Relaxed structures from a DFT study of Ge on Se's site in free-standing monolayer 2H-WSe2

They can include metastable forms and reference structures, such as a clean host or a free molecule. Learned potentials proposed many of the starting structures, and made any amorphous part.

A slab (GeSe71W36, net moment 2 μB), relaxed in HSE06:
108
Lattice="19.7233 0 0 -9.8616 17.0809 0 0 0 19" pbc="T T F"
Se 3.309 1.894 7.842
Se 13.14 1.897 7.849
Se 16.409 1.889 7.814
Se 1.652 4.77 7.836
Se 4.941 4.75 7.85
Se 3.28 13.281 7.849
Se 6.569 13.277 7.848
Se 1.636 16.128 7.85
Se 4.921 16.126 7.849
Se 8.196 16.11 7.813
Se 0.007 1.9 7.869
Se 6.582 1.896 7.854
Se 9.862 1.897 7.854
Se -1.639 4.742 7.851
Se 8.225 4.746 7.852
Se 11.508 4.746 7.854
Se 14.796 4.744 7.859
Se -3.286 7.59 7.858
Se -0.002 7.591 7.86
Se 3.291 7.6 7.852
Se 6.58 7.596 7.852
Se 9.867 7.594 7.856
Se 13.153 7.592 7.86
Se -4.932 10.438 7.863
Se -1.647 10.436 7.86
Se 1.64 10.438 7.854
Se 4.93 10.439 7.852
Se 8.221 10.439 7.853
Se 11.508 10.44 7.86
Se -6.576 13.287 7.86
Se -3.292 13.284 7.861
Se -0.006 13.282 7.856
Se 9.863 13.286 7.859
Se -8.219 16.137 7.856
Se -4.934 16.132 7.862
Se -1.647 16.129 7.855
W 3.293 0.019 9.52
W 6.576 0 9.519
W 13.139 -0.001 9.509
W 16.444 0.001 9.498
W 8.222 2.848 9.515
W 11.505 2.847 9.515
W 14.792 2.833 9.509
W 18.034 2.808 9.482
W 1.683 2.877 9.51
W 4.942 2.852 9.511
W -3.282 5.693 9.518
W 0.022 5.689 9.516
W 3.297 5.702 9.51
W 6.582 5.698 9.513
W 9.866 5.694 9.516
W 13.15 5.691 9.518
W -4.927 8.538 9.523
W -1.646 8.538 9.522
W 1.645 8.543 9.516
W 4.934 8.544 9.514
W 8.221 8.543 9.516
W 11.508 8.541 9.52
W -6.575 11.391 9.524
W -3.288 11.387 9.523
W -0.002 11.386 9.519
W 3.284 11.387 9.514
W 6.574 11.386 9.514
W 9.86 11.387 9.518
W -8.217 14.236 9.519
W -4.935 14.234 9.523
W -1.646 14.234 9.519
W 1.641 14.232 9.514
W 4.925 14.225 9.509
W 8.206 14.238 9.509
W -0.002 17.079 9.515
W 9.799 17.058 9.488
Ge 0.061 1.922 11.17
Se 3.305 1.909 11.186
Se 6.579 1.901 11.177
Se 9.863 1.897 11.177
Se 13.147 1.893 11.174
Se 16.435 1.876 11.177
Se -1.63 4.711 11.161
Se 8.222 4.746 11.176
Se 11.507 4.743 11.179
Se 14.796 4.736 11.174
Se 1.661 4.76 11.187
Se 4.941 4.751 11.172
Se -3.284 7.584 11.186
Se 0.003 7.588 11.177
Se 3.292 7.596 11.175
Se 6.578 7.594 11.176
Se 9.863 7.592 11.178
Se 13.15 7.588 11.182
Se -4.931 10.438 11.184
Se -1.643 10.437 11.182
Se 1.644 10.438 11.179
Se 4.93 10.44 11.176
Se 8.217 10.439 11.179
Se 11.503 10.44 11.182
Se -6.58 13.29 11.187
Se -3.289 13.286 11.183
Se -0.001 13.285 11.178
Se 3.284 13.284 11.175
Se 6.568 13.284 11.173
Se 9.855 13.29 11.174
Se -4.933 16.136 11.18
Se -1.644 16.132 11.18
Se 1.641 16.129 11.176
Se 4.93 16.131 11.16
Se 8.195 16.135 11.182
Se -8.242 16.156 11.164

A slab (GeSe71W36, charge -1, net moment 1 μB), relaxed in HSE06:
108
Lattice="19.7233 0 0 -9.8616 17.0809 0 0 0 19" pbc="T T F"
Se 3.309 1.885 7.827
Se 6.583 1.894 7.845
Se 13.142 1.894 7.845
Se 16.415 1.885 7.827
Se 4.931 4.744 7.847
Se 8.219 4.743 7.849
Se 11.505 4.743 7.849
Se 14.793 4.744 7.847
Se -1.643 4.77 7.827
Se 1.644 4.77 7.827
Se -3.287 7.599 7.845
Se 0.001 7.6 7.847
Se 3.289 7.6 7.845
Se 6.574 7.592 7.849
Se 13.15 7.592 7.849
Se -1.642 10.442 7.848
Se 1.644 10.442 7.849
Se 8.218 10.438 7.849
Se 11.507 10.438 7.849
Se -6.567 13.28 7.845
Se -3.283 13.284 7.848
Se 3.284 13.284 7.849
Se 6.568 13.28 7.845
Se 9.862 13.285 7.847
Se -8.196 16.119 7.827
Se -4.923 16.128 7.847
Se -1.64 16.129 7.848
Se 1.641 16.129 7.849
Se 4.924 16.128 7.847
Se 8.197 16.119 7.827
Se 0.001 1.898 7.875
Se 9.862 1.896 7.85
Se 9.862 7.591 7.851
Se -4.928 10.439 7.85
Se 4.93 10.439 7.85
Se 0.001 13.285 7.851
W 4.938 2.838 9.501
W 8.22 2.845 9.51
W 11.505 2.845 9.51
W 14.787 2.838 9.501
W 1.687 2.871 9.485
W 18.038 2.871 9.485
W -3.283 5.703 9.501
W 0.001 5.701 9.501
W 3.284 5.703 9.501
W 6.576 5.694 9.508
W 9.862 5.692 9.51
W 13.149 5.694 9.508
W -4.929 8.542 9.51
W -1.645 8.547 9.508
W 1.646 8.547 9.508
W 4.93 8.542 9.51
W 8.218 8.541 9.51
W 11.507 8.541 9.51
W -6.572 11.387 9.51
W -3.284 11.388 9.511
W 0.001 11.388 9.512
W 3.286 11.388 9.511
W 6.573 11.387 9.51
W 9.862 11.386 9.508
W -8.207 14.233 9.501
W -4.925 14.229 9.508
W -1.642 14.233 9.512
W 1.643 14.233 9.512
W 4.927 14.229 9.508
W 8.208 14.232 9.501
W 9.862 17.032 9.485
W -6.568 17.077 9.501
W -3.28 17.079 9.508
W 0.001 17.078 9.511
W 3.282 17.079 9.508
W 6.569 17.077 9.501
Ge 0.001 1.898 11.098
Se 3.285 1.895 11.164
Se 6.574 1.896 11.169
Se 9.862 1.896 11.171
Se 13.15 1.896 11.17
Se 16.44 1.895 11.164
Se -1.639 4.743 11.164
Se 1.641 4.743 11.164
Se 4.926 4.741 11.16
Se 8.217 4.744 11.17
Se 11.508 4.744 11.17
Se 14.799 4.741 11.16
Se -3.285 7.591 11.17
Se 0.001 7.593 11.165
Se 3.286 7.591 11.17
Se 6.574 7.59 11.17
Se 9.862 7.591 11.17
Se 13.151 7.59 11.17
Se -4.929 10.439 11.171
Se -1.642 10.439 11.173
Se 1.644 10.439 11.173
Se 4.93 10.439 11.171
Se 8.219 10.44 11.17
Se 11.506 10.44 11.17
Se -6.573 13.286 11.17
Se -3.285 13.285 11.173
Se 0.001 13.285 11.173
Se 3.287 13.285 11.173
Se 6.574 13.286 11.17
Se 9.862 13.291 11.16
Se -8.217 16.136 11.164
Se -4.929 16.131 11.165
Se -1.642 16.131 11.173
Se 1.644 16.131 11.173
Se 4.93 16.131 11.165
Se 8.218 16.136 11.164

A slab (GeSe71W36, charge -2), relaxed in HSE06:
108
Lattice="19.7233 0 0 -9.8616 17.0809 0 0 0 19" pbc="T T F"
Se 0 1.898 7.74
Se 3.296 1.888 7.767
Se 6.578 1.893 7.789
Se 9.862 1.895 7.798
Se 13.146 1.893 7.79
Se 16.428 1.888 7.768
Se 4.93 4.744 7.787
Se 8.218 4.742 7.798
Se 11.506 4.742 7.799
Se 14.793 4.744 7.787
Se -1.639 4.758 7.768
Se 1.639 4.757 7.768
Se -3.285 7.597 7.79
Se 0 7.599 7.785
Se 3.285 7.597 7.79
Se 6.573 7.593 7.798
Se 9.862 7.591 7.802
Se 13.151 7.592 7.799
Se -4.928 10.439 7.798
Se -1.642 10.442 7.796
Se 1.643 10.442 7.796
Se 4.929 10.44 7.798
Se 8.216 10.439 7.799
Se 11.507 10.439 7.799
Se -6.568 13.284 7.789
Se -3.283 13.284 7.796
Se 0 13.285 7.798
Se 3.283 13.284 7.796
Se 6.569 13.284 7.79
Se 9.862 13.286 7.787
Se -8.205 16.13 7.768
Se -4.924 16.128 7.785
Se -1.64 16.129 7.796
Se 1.641 16.129 7.796
Se 4.924 16.128 7.785
Se 8.205 16.129 7.768
W 0 0.024 9.41
W -1.622 2.835 9.41
W 1.623 2.834 9.41
W 4.929 2.841 9.439
W 14.795 2.841 9.439
W -3.281 5.694 9.439
W 0 5.698 9.435
W 3.282 5.695 9.439
W -8.214 14.238 9.439
W 8.215 14.238 9.439
W -6.57 17.079 9.434
W 6.571 17.078 9.435
W 8.217 2.842 9.457
W 11.507 2.842 9.457
W 6.571 5.692 9.453
W 9.862 5.691 9.459
W 13.152 5.692 9.454
W -4.926 8.541 9.457
W -1.641 8.544 9.452
W 1.641 8.544 9.451
W 4.926 8.541 9.457
W 8.216 8.541 9.459
W 11.507 8.541 9.459
W -6.571 11.391 9.457
W -3.284 11.389 9.458
W 0 11.389 9.459
W 3.285 11.389 9.458
W 6.572 11.391 9.457
W 9.862 11.391 9.454
W -4.926 14.234 9.451
W -1.642 14.233 9.459
W 1.642 14.233 9.459
W 4.927 14.234 9.452
W -3.285 17.077 9.451
W 0 17.078 9.458
W 3.286 17.077 9.452
Se 3.246 1.901 11.09
Se 6.56 1.895 11.11
Se 9.862 1.896 11.117
Se 13.164 1.895 11.111
Se 16.479 1.901 11.09
Se -1.625 4.707 11.09
Se 1.625 4.706 11.089
Se 4.915 4.735 11.101
Se 8.213 4.742 11.116
Se 11.511 4.742 11.116
Se 14.809 4.735 11.101
Se -3.278 7.58 11.111
Se 0 7.58 11.107
Se 3.278 7.58 11.111
Se 6.569 7.588 11.116
Se 9.862 7.591 11.118
Se 13.154 7.588 11.116
Se -4.929 10.439 11.117
Se -1.642 10.436 11.118
Se 1.643 10.435 11.118
Se 4.93 10.439 11.117
Se 8.218 10.444 11.116
Se 11.505 10.444 11.116
Se -6.579 13.299 11.111
Se -3.289 13.287 11.118
Se 0 13.285 11.121
Se 3.289 13.287 11.118
Se 6.58 13.299 11.111
Se 9.862 13.304 11.101
Se -4.941 16.138 11.106
Se -1.646 16.132 11.118
Se 1.647 16.132 11.118
Se 4.941 16.138 11.107
Se -8.241 16.167 11.089
Se 8.242 16.167 11.09
Ge 0 1.898 11.26

A slab (GeSe71W36, charge +2), relaxed in rev-vdW-DF2:
108
Lattice="19.8263 0 0 -9.9132 17.1701 0 0 0 19" pbc="T T F"
Se -0.001 1.908 7.487
Se 3.304 1.934 7.659
Se 6.616 1.912 7.709
Se 9.913 1.911 7.726
Se 13.21 1.912 7.709
Se 16.522 1.934 7.659
Se -1.675 4.756 7.66
Se 1.674 4.756 7.661
Se 4.968 4.777 7.712
Se 8.265 4.772 7.722
Se 11.561 4.772 7.722
Se 14.858 4.777 7.712
Se -3.311 7.636 7.71
Se 0 7.634 7.708
Se 3.311 7.635 7.709
Se 6.613 7.634 7.722
Se 9.913 7.631 7.731
Se 13.214 7.634 7.723
Se -4.959 10.491 7.727
Se -1.654 10.494 7.713
Se 1.654 10.494 7.712
Se 4.959 10.491 7.726
Se 8.261 10.488 7.722
Se 11.565 10.488 7.722
Se -6.608 13.346 7.709
Se 6.608 13.346 7.709
Se 9.913 13.341 7.711
Se -3.304 13.352 7.712
Se 0 13.354 7.724
Se 3.304 13.352 7.712
Se -8.283 16.204 7.658
Se -4.954 16.215 7.706
Se -1.65 16.217 7.712
Se 1.65 16.217 7.712
Se 4.954 16.215 7.706
Se 8.283 16.204 7.658
W 3.258 0.027 9.34
W 16.569 0.027 9.34
W 0 0.132 9.278
W -1.538 2.796 9.28
W 1.537 2.794 9.28
W 0 5.669 9.342
W 6.609 0.006 9.391
W 13.217 0.007 9.391
W 4.943 2.859 9.38
W 8.254 2.866 9.405
W 11.572 2.866 9.405
W 14.883 2.859 9.38
W -3.295 5.713 9.381
W 3.295 5.713 9.381
W 6.613 5.726 9.403
W 9.913 5.721 9.412
W 13.213 5.726 9.403
W -1.658 8.582 9.392
W 1.658 8.582 9.392
W 4.957 8.577 9.406
W 8.259 8.586 9.412
W 11.567 8.586 9.412
W 14.869 8.577 9.406
W -3.302 11.448 9.401
W 0 11.438 9.4
W 3.302 11.448 9.401
W 9.913 11.441 9.403
W 6.616 11.45 9.405
W 13.211 11.45 9.406
W -8.265 14.322 9.38
W -4.962 14.305 9.391
W -1.66 14.313 9.399
W 1.66 14.313 9.399
W 4.962 14.305 9.391
W 8.266 14.322 9.379
W 0 17.167 9.401
Se 3.222 1.91 11.018
Se 16.605 1.91 11.018
Se -1.613 4.696 11.019
Se 1.613 4.696 11.019
Se 0 7.586 11.047
Se -4.996 16.239 11.045
Se 4.996 16.239 11.045
Se -8.305 16.287 11.017
Se 8.305 16.287 11.018
Se 6.589 1.907 11.078
Se 9.913 1.907 11.084
Se 13.237 1.907 11.078
Se 4.945 4.762 11.07
Se 8.257 4.767 11.094
Se 11.569 4.767 11.094
Se 14.882 4.762 11.07
Se -3.294 7.614 11.079
Se 3.294 7.614 11.079
Se 6.605 7.629 11.094
Se 9.913 7.631 11.095
Se 13.221 7.629 11.094
Se -4.956 10.494 11.085
Se -1.65 10.485 11.084
Se 1.65 10.485 11.083
Se 4.956 10.494 11.084
Se 8.261 10.498 11.094
Se 11.565 10.498 11.094
Se -6.618 13.373 11.078
Se -3.311 13.361 11.083
Se 0 13.355 11.076
Se 3.311 13.361 11.083
Se 6.618 13.373 11.077
Se 9.913 13.369 11.069
Se -1.661 16.219 11.083
Se 1.66 16.219 11.083
Ge -0.001 1.909 11.513

A slab (GeSe71W36, charge +1, net moment 1 μB), relaxed in rev-vdW-DF2:
108
Lattice="19.8263 0 0 -9.9132 17.1701 0 0 0 19" pbc="T T F"
Se -0.018 1.898 7.536
Se 3.289 1.925 7.683
Se 6.607 1.912 7.722
Se 9.912 1.912 7.736
Se 13.218 1.913 7.722
Se 16.529 1.927 7.679
Se 1.659 4.747 7.684
Se -1.677 4.779 7.651
Se 4.954 4.768 7.729
Se 8.256 4.769 7.735
Se 11.557 4.769 7.729
Se 14.857 4.775 7.712
Se -3.313 7.643 7.704
Se 0.001 7.639 7.706
Se 3.307 7.627 7.722
Se 6.605 7.627 7.735
Se 9.906 7.627 7.735
Se 13.21 7.632 7.721
Se -4.957 10.492 7.719
Se -1.649 10.499 7.712
Se 1.659 10.496 7.721
Se 4.96 10.489 7.736
Se 8.257 10.486 7.73
Se 11.562 10.486 7.721
Se -6.603 13.341 7.704
Se 9.911 13.341 7.712
Se -3.297 13.354 7.712
Se 0.007 13.359 7.726
Se 3.312 13.357 7.726
Se 6.613 13.353 7.722
Se -8.265 16.19 7.65
Se -4.949 16.214 7.706
Se -1.646 16.22 7.721
Se 1.658 16.221 7.726
Se 4.966 16.222 7.722
Se 8.281 16.213 7.679
W 0.056 0.081 9.301
W 1.516 2.783 9.304
W -1.554 2.869 9.302
W 3.262 0.001 9.351
W 6.607 0.003 9.398
W 9.916 0 9.41
W 13.228 0.008 9.404
W 16.567 0.027 9.365
W 4.932 2.851 9.396
W 8.251 2.862 9.416
W 11.572 2.864 9.413
W 14.888 2.867 9.387
W -3.298 5.724 9.376
W -0.02 5.686 9.352
W 3.283 5.707 9.396
W 6.602 5.719 9.416
W 9.909 5.72 9.418
W 13.214 5.727 9.404
W -1.658 8.586 9.388
W 1.653 8.582 9.398
W 4.951 8.576 9.416
W 8.256 8.583 9.418
W 11.564 8.584 9.41
W 14.868 8.583 9.399
W -3.302 11.448 9.397
W 0.002 11.444 9.402
W 3.306 11.449 9.41
W 9.914 11.442 9.404
W 13.214 11.446 9.399
W 6.614 11.451 9.413
W -8.257 14.314 9.376
W -4.959 14.303 9.388
W -1.654 14.312 9.402
W 1.662 14.314 9.408
W 4.969 14.313 9.404
W 8.275 14.322 9.387
Se 3.208 1.89 11.03
Se 16.613 1.931 11.031
Se -1.633 4.735 11.041
Se 1.589 4.696 11.03
Se -8.281 16.25 11.04
Se 8.327 16.284 11.03
Se 6.583 1.901 11.087
Se 9.914 1.908 11.093
Se 13.244 1.914 11.085
Se 4.932 4.755 11.084
Se 8.253 4.766 11.101
Se 11.57 4.77 11.095
Se 14.883 4.771 11.07
Se -3.299 7.623 11.072
Se -0.007 7.599 11.053
Se 3.286 7.613 11.087
Se 6.601 7.626 11.101
Se 9.913 7.631 11.097
Se 13.221 7.632 11.089
Se -4.955 10.494 11.079
Se -1.652 10.487 11.079
Se 1.649 10.487 11.086
Se 4.957 10.494 11.093
Se 8.264 10.497 11.095
Se 11.568 10.496 11.089
Se -6.613 13.364 11.072
Se -3.309 13.358 11.079
Se 0.001 13.355 11.083
Se 3.315 13.363 11.09
Se 6.627 13.375 11.085
Se 9.921 13.366 11.07
Se -4.988 16.227 11.053
Se -1.658 16.217 11.086
Se 1.664 16.222 11.09
Se 4.999 16.241 11.065
Ge -0.027 1.894 11.464

A slab (GeSe71W36), relaxed in rev-vdW-DF2:
108
Lattice="19.8263 0 0 -9.9132 17.1701 0 0 0 19" pbc="T T F"
Se 3.348 1.896 7.796
Se 6.627 1.905 7.81
Se 9.913 1.906 7.815
Se 13.199 1.905 7.809
Se 16.478 1.896 7.796
Se -1.664 4.813 7.795
Se 1.665 4.813 7.796
Se 4.961 4.772 7.826
Se 8.264 4.77 7.812
Se 11.563 4.77 7.812
Se 14.865 4.772 7.825
Se -3.311 7.648 7.809
Se 0 7.637 7.828
Se 3.311 7.648 7.809
Se 6.611 7.633 7.812
Se 9.913 7.631 7.815
Se 13.215 7.633 7.812
Se -4.955 10.494 7.815
Se -1.652 10.497 7.812
Se 1.652 10.497 7.812
Se 4.955 10.494 7.815
Se 8.26 10.49 7.812
Se 11.566 10.49 7.812
Se -6.598 13.34 7.81
Se 6.597 13.34 7.81
Se 9.913 13.349 7.826
Se -3.3 13.353 7.813
Se 0 13.355 7.816
Se 3.3 13.353 7.812
Se -8.229 16.183 7.797
Se -4.952 16.213 7.829
Se -1.649 16.214 7.813
Se 1.649 16.214 7.812
Se 4.951 16.213 7.828
Se 8.229 16.183 7.796
Se 0 1.907 7.993
W 3.303 0 9.505
W 6.624 0.003 9.499
W 13.202 0.003 9.498
W 16.523 0.001 9.504
W 4.983 2.845 9.497
W 14.843 2.845 9.496
W 8.266 2.863 9.497
W 11.56 2.863 9.496
W 1.812 2.954 9.502
W 18.015 2.954 9.501
W 0 5.722 9.504
W 6.619 5.729 9.496
W 9.913 5.722 9.494
W 13.208 5.729 9.495
W -3.304 5.755 9.496
W 3.304 5.755 9.496
W -4.96 8.589 9.496
W -1.662 8.597 9.497
W 1.663 8.597 9.497
W 4.96 8.589 9.496
W 8.26 8.586 9.495
W 11.566 8.586 9.495
W -6.608 11.442 9.497
W -3.301 11.449 9.496
W 0 11.447 9.496
W 3.301 11.449 9.496
W 6.608 11.442 9.497
W 9.913 11.435 9.496
W -8.234 14.293 9.497
W -4.952 14.294 9.499
W -1.652 14.308 9.497
W 1.652 14.308 9.496
W 4.952 14.294 9.498
W 8.233 14.293 9.497
W 9.913 16.986 9.502
W 0 17.166 9.497
Ge 0 1.908 10.811
Se 3.351 1.901 11.204
Se 6.629 1.906 11.186
Se 9.913 1.906 11.177
Se 13.198 1.906 11.185
Se 16.475 1.901 11.203
Se -1.669 4.814 11.203
Se 1.669 4.814 11.203
Se 4.965 4.775 11.168
Se 8.265 4.772 11.179
Se 11.562 4.771 11.178
Se 14.861 4.775 11.167
Se -3.312 7.649 11.185
Se 0 7.645 11.171
Se 3.312 7.65 11.185
Se 6.612 7.634 11.179
Se 9.913 7.631 11.174
Se 13.214 7.633 11.178
Se -4.955 10.493 11.177
Se -1.651 10.499 11.181
Se 1.652 10.499 11.181
Se 4.955 10.494 11.177
Se 8.261 10.488 11.179
Se 11.566 10.488 11.179
Se -6.597 13.338 11.186
Se 6.597 13.338 11.186
Se 9.913 13.344 11.169
Se -3.299 13.352 11.182
Se 0 13.354 11.177
Se 3.299 13.352 11.181
Se -8.231 16.179 11.205
Se -4.945 16.209 11.172
Se -1.647 16.213 11.182
Se 1.648 16.213 11.181
Se 4.945 16.21 11.171
Se 8.231 16.179 11.204

A slab (GeSe71W36, charge -1, net moment 1 μB), relaxed in rev-vdW-DF2:
108
Lattice="19.8263 0 0 -9.9132 17.1701 0 0 0 19" pbc="T T F"
Se 3.323 1.896 7.812
Se 6.615 1.904 7.824
Se 9.913 1.906 7.827
Se 13.212 1.904 7.822
Se 16.506 1.896 7.81
Se -1.65 4.791 7.809
Se 1.651 4.791 7.81
Se 4.955 4.769 7.826
Se 8.261 4.768 7.827
Se 11.565 4.768 7.826
Se 14.872 4.769 7.825
Se -3.304 7.639 7.822
Se 0.001 7.639 7.824
Se 3.305 7.639 7.822
Se 6.608 7.632 7.827
Se 9.914 7.631 7.828
Se 13.219 7.632 7.826
Se -4.955 10.494 7.828
Se -1.652 10.497 7.825
Se 1.652 10.497 7.825
Se 4.955 10.494 7.826
Se 8.26 10.494 7.826
Se 11.567 10.494 7.827
Se -6.602 13.352 7.825
Se -3.301 13.354 7.827
Se -0.001 13.355 7.827
Se 3.301 13.354 7.824
Se 6.603 13.351 7.822
Se 9.914 13.357 7.826
Se -8.241 16.208 7.813
Se -4.95 16.213 7.827
Se -1.65 16.214 7.826
Se 1.648 16.213 7.825
Se 4.951 16.213 7.824
Se 8.242 16.207 7.81
Se 0.001 1.908 7.854
W 1.689 2.884 9.492
W 4.963 2.854 9.501
W 8.262 2.859 9.508
W 11.565 2.859 9.506
W 14.864 2.853 9.498
W 18.139 2.883 9.491
W -3.3 5.733 9.499
W 0 5.733 9.502
W 3.301 5.733 9.5
W 6.609 5.724 9.506
W 9.913 5.722 9.507
W 13.218 5.723 9.504
W -4.954 8.587 9.507
W -1.653 8.592 9.505
W 1.654 8.592 9.505
W 4.955 8.587 9.507
W 8.26 8.586 9.507
W 11.567 8.586 9.507
W -6.606 11.448 9.508
W -3.301 11.448 9.508
W 0 11.448 9.508
W 3.302 11.449 9.507
W 6.607 11.448 9.507
W 9.913 11.447 9.506
W -8.25 14.308 9.501
W -4.951 14.305 9.508
W -1.651 14.308 9.509
W 1.651 14.307 9.507
W 4.951 14.304 9.505
W 8.251 14.308 9.5
W 9.912 17.129 9.493
W -6.6 17.167 9.505
W -3.298 17.168 9.508
W 0 17.167 9.508
W 3.298 17.167 9.505
W 6.601 17.166 9.501
Ge 0.001 1.909 11.127
Se 3.302 1.906 11.187
Se 6.609 1.906 11.189
Se 9.914 1.906 11.188
Se 13.219 1.905 11.186
Se 16.525 1.904 11.184
Se -1.647 4.77 11.185
Se 1.648 4.772 11.185
Se 4.951 4.768 11.179
Se 8.26 4.769 11.187
Se 11.568 4.768 11.186
Se 14.876 4.766 11.177
Se -3.302 7.632 11.186
Se 0.001 7.636 11.184
Se 3.303 7.633 11.187
Se 6.607 7.631 11.187
Se 9.914 7.631 11.186
Se 13.22 7.63 11.186
Se -4.955 10.493 11.188
Se -1.651 10.494 11.189
Se 1.652 10.495 11.189
Se 4.956 10.494 11.187
Se 8.261 10.495 11.187
Se 11.565 10.495 11.187
Se -6.607 13.356 11.189
Se -3.302 13.354 11.191
Se 0.001 13.354 11.189
Se 3.303 13.354 11.189
Se 6.607 13.356 11.187
Se 9.913 13.362 11.179
Se -8.259 16.222 11.186
Se -4.953 16.215 11.187
Se -1.651 16.215 11.191
Se 1.651 16.214 11.189
Se 4.953 16.214 11.183
Se 8.258 16.22 11.185

A slab (GeSe71W36, charge -2), relaxed in rev-vdW-DF2:
108
Lattice="19.8263 0 0 -9.9132 17.1701 0 0 0 19" pbc="T T F"
Se 0.001 1.908 7.715
Se 3.309 1.9 7.75
Se 16.519 1.899 7.747
Se -1.646 4.778 7.748
Se 1.647 4.777 7.75
Se 8.252 16.216 7.747
Se 6.611 1.902 7.766
Se 9.913 1.905 7.772
Se 13.215 1.902 7.763
Se 4.954 4.768 7.763
Se 8.26 4.766 7.774
Se 11.566 4.767 7.773
Se 14.872 4.768 7.761
Se -3.3 7.636 7.764
Se 0.001 7.638 7.758
Se 3.301 7.636 7.765
Se 6.606 7.632 7.774
Se 9.913 7.631 7.776
Se 13.22 7.632 7.773
Se -4.954 10.494 7.772
Se -1.651 10.497 7.769
Se 1.651 10.497 7.769
Se 4.954 10.494 7.772
Se 8.259 10.495 7.773
Se 11.567 10.496 7.774
Se -6.602 13.356 7.765
Se -3.3 13.354 7.77
Se -0.001 13.354 7.77
Se 3.3 13.354 7.768
Se 6.603 13.355 7.764
Se 9.914 13.358 7.762
Se -8.251 16.218 7.75
Se -4.951 16.213 7.759
Se -1.65 16.213 7.77
Se 1.648 16.212 7.768
Se 4.951 16.213 7.757
W -0.002 0.034 9.415
W -1.622 2.845 9.414
W 1.622 2.844 9.416
W 4.954 2.856 9.436
W 11.568 2.855 9.45
W 14.872 2.854 9.433
W -3.298 5.724 9.434
W 0 5.731 9.432
W 3.298 5.724 9.435
W 6.604 5.72 9.449
W 13.223 5.72 9.447
W -1.648 8.589 9.445
W 1.648 8.59 9.445
W 9.913 11.454 9.448
W -8.256 14.314 9.435
W -4.951 14.31 9.447
W 4.951 14.31 9.444
W 8.257 14.314 9.434
W -6.602 17.168 9.434
W -3.303 17.164 9.447
W 3.302 17.164 9.444
W 6.603 17.166 9.43
W 8.259 2.856 9.451
W 9.913 5.721 9.454
W -4.95 8.586 9.45
W 4.95 8.587 9.451
W 8.259 8.587 9.454
W 11.568 8.587 9.453
W -3.301 11.448 9.451
W 0 11.449 9.451
W 3.301 11.449 9.451
W -6.604 11.452 9.451
W 6.604 11.452 9.45
W -1.65 14.307 9.452
W 1.65 14.307 9.451
W 0 17.166 9.451
Se 3.263 1.91 11.109
Se 6.595 1.904 11.126
Se 9.914 1.905 11.131
Se 13.232 1.903 11.124
Se 16.565 1.909 11.105
Se -1.633 4.733 11.107
Se 1.632 4.733 11.107
Se 4.94 4.76 11.118
Se 8.255 4.766 11.13
Se 11.571 4.765 11.129
Se 14.887 4.759 11.115
Se -3.294 7.621 11.124
Se 0 7.623 11.123
Se 3.294 7.621 11.125
Se 6.603 7.629 11.13
Se 9.913 7.631 11.132
Se 13.224 7.628 11.129
Se -4.954 10.494 11.131
Se -1.651 10.491 11.131
Se 1.651 10.492 11.13
Se 4.954 10.495 11.131
Se 8.26 10.5 11.129
Se 11.566 10.5 11.129
Se -6.612 13.369 11.126
Se -3.305 13.356 11.131
Se 0 13.354 11.133
Se 3.305 13.357 11.13
Se 6.612 13.369 11.124
Se 9.913 13.375 11.117
Se -4.965 16.221 11.125
Se -1.654 16.215 11.132
Se 1.654 16.215 11.13
Se 4.965 16.221 11.121
Se -8.284 16.253 11.106
Se 8.282 16.251 11.107
Ge -0.002 1.908 11.285
